Relaxed structures: Im-3m Nb(110) on Fm-3m Fe3Al(110)

6 cells of Nb(110) on 2 of Fe3Al(110), with [1-1-1] along [001]; the film is strained by +0.9% and +0.9% in the plane and −1.3% along its normal. The learned potential PET-MAD placed the film on the substrate, for up to three pairs of terminations. DFT then relaxed up to 6 Å on each side of the interface, with the rest of the substrate held and the rest of the film rigid, and the same atoms of each slab alone.

The interface (Al12Fe36Nb30), relaxed in r2SCAN+rVV10:
78
Lattice="0 5.7546 0 -8.1382 0 0 0 0 35.84" pbc="T T F"
Al -6.104 0 7.129
Al -2.035 0 7.129
Fe -4.069 1.439 7.129
Fe 0 1.439 7.129
Fe -6.104 2.877 7.129
Fe -2.035 2.877 7.129
Fe -4.069 4.316 7.129
Fe 0 4.316 7.129
Fe -4.069 0 9.164
Fe 0 0 9.164
Fe -6.104 1.439 9.164
Fe -2.035 1.439 9.164
Al -4.069 2.877 9.164
Al 0 2.877 9.164
Fe -6.104 4.316 9.164
Fe -2.035 4.316 9.164
Al -6.104 0 11.198
Al -2.035 0 11.198
Fe -4.069 1.439 11.198
Fe 0 1.439 11.198
Fe -6.104 2.877 11.198
Fe -2.035 2.877 11.198
Fe -4.069 4.316 11.198
Fe 0 4.316 11.198
Fe -8.135 0.004 13.233
Fe -6.103 1.435 13.239
Fe -2.031 1.441 13.248
Al -8.135 2.884 13.227
Al -4.068 2.871 13.227
Fe -6.1 4.319 13.239
Fe -2.034 4.314 13.248
Fe -4.067 5.751 13.233
Fe -4.071 1.417 15.245
Fe -8.126 4.338 15.246
Al -6.098 0 15.3
Al -2.029 0.001 15.285
Fe -8.129 1.451 15.256
Fe -6.098 2.878 15.251
Fe -2.029 2.877 15.295
Fe -4.068 4.304 15.255
Fe -8.13 0.058 17.244
Fe -4.061 5.697 17.244
Al -4 2.804 17.27
Al -0.052 2.951 17.271
Fe -1.999 1.388 17.369
Fe -6.108 1.469 17.374
Fe -6.082 4.286 17.374
Fe -2.054 4.367 17.369
Nb -2.023 0 19.583
Nb -4.643 1.083 19.583
Nb -7.465 1.78 19.626
Nb -2.023 2.878 19.56
Nb -4.72 3.976 19.626
Nb -7.542 4.673 19.584
Nb -6.091 0.001 21.916
Nb -0.662 0.946 21.92
Nb -3.376 1.927 21.921
Nb -6.091 2.879 21.912
Nb -0.668 3.83 21.921
Nb -3.382 4.811 21.92
Nb -2.022 0.001 24.166
Nb -4.735 0.96 24.166
Nb -7.448 1.92 24.166
Nb -2.022 2.879 24.166
Nb -4.735 3.838 24.166
Nb -7.448 4.797 24.166
Nb -6.095 0.002 26.487
Nb -0.669 0.961 26.487
Nb -3.382 1.92 26.487
Nb -6.095 2.879 26.487
Nb -0.669 3.838 26.487
Nb -3.382 4.797 26.487
Nb -4.74 0.956 28.687
Nb -7.453 1.915 28.687
Nb -2.028 2.874 28.687
Nb -4.74 3.833 28.687
Nb -7.453 4.793 28.687
Nb -2.028 5.752 28.687

The strained slab of Im-3m Nb(110) alone (Nb30), relaxed in r2SCAN+rVV10:
30
Lattice="0 5.7546 0 -8.1382 0 0 0 0 22.4" pbc="T T F"
Nb -4.741 0.954 6.707
Nb -7.453 1.913 6.707
Nb -2.026 2.869 6.707
Nb -4.741 3.83 6.707
Nb -7.453 4.79 6.707
Nb -2.026 5.746 6.707
Nb -0.666 0.954 8.912
Nb -3.378 1.913 8.911
Nb -6.091 2.874 8.912
Nb -0.666 3.832 8.912
Nb -3.378 4.791 8.911
Nb -6.091 5.751 8.912
Nb -4.731 0.958 11.2
Nb -7.443 1.917 11.2
Nb -2.018 2.876 11.2
Nb -4.731 3.835 11.2
Nb -7.443 4.794 11.2
Nb -2.018 5.753 11.2
Nb -0.665 0.958 13.522
Nb -3.377 1.917 13.522
Nb -6.09 2.876 13.522
Nb -0.665 3.835 13.522
Nb -3.377 4.795 13.522
Nb -6.09 5.754 13.522
Nb -4.736 0.954 15.722
Nb -7.449 1.913 15.722
Nb -2.023 2.872 15.722
Nb -4.736 3.831 15.722
Nb -7.449 4.79 15.722
Nb -2.023 5.749 15.722
